Relaxed point defects in Ti8Al4CN3 (P-3m1)

Each is one defect in a periodic cell, named by the atoms that it adds and removes. Nearby atoms may have rearranged, and its site needn't be the most stable one. Unless it was free, the lattice is the bulk crystal's, which may come from another functional.

One interstitial He atom (Al12C3HeN9Ti24), relaxed in r2SCAN with the lattice free:
49
Lattice="-4.5005 -2.5984 0 4.5005 -2.5984 0 0 0 27.3878" pbc="T T T"
Ti -0.035 -3.487 1.129
Ti -3.006 -3.436 1.129
Ti -1.477 -0.889 1.129
He 1.494 -2.604 2.168
Al -1.329 -4.234 3.544
Al -3.006 -1.942 3.544
Al -0.183 -1.636 3.544
Ti 0.007 -3.463 5.757
Ti 2.982 -3.463 5.757
Ti 1.494 -0.887 5.757
N -1.506 -2.604 6.923
N 1.494 -2.604 6.927
N -0.006 -0.006 6.923
Ti -3.006 -1.739 8.081
Ti -0.007 -1.737 8.081
Ti 2.995 -1.737 8.081
Al -0.004 -3.469 10.312
Al -1.508 -0.871 10.312
Al 1.494 -0.874 10.312
Ti -3.006 -1.74 12.548
Ti -0.008 -1.737 12.548
Ti 2.996 -1.737 12.548
N -1.506 -2.604 13.705
N 1.494 -2.604 13.704
N -0.006 -0.006 13.705
Ti -0.008 -3.471 14.862
Ti -1.505 -0.873 14.862
Ti 1.494 -0.87 14.862
Al -3.006 -1.739 17.096
Al -0.007 -1.737 17.096
Al 2.995 -1.737 17.096
Ti -0.008 -3.471 19.33
Ti -1.504 -0.873 19.33
Ti 1.494 -0.87 19.33
N -1.506 -2.604 20.493
N 1.494 -2.604 20.489
N -0.006 -0.006 20.493
Ti -3.006 -1.739 21.645
Ti -0.007 -1.737 21.645
Ti 2.995 -1.737 21.645
Al -0.002 -3.468 23.89
Al 2.99 -3.468 23.89
Al 1.494 -0.876 23.89
Ti -3.006 -1.739 26.173
Ti -0.007 -1.738 26.173
Ti 2.995 -1.738 26.173
C -1.506 -2.604 27.349
C 1.494 -2.604 27.294
C -0.006 -0.006 27.349
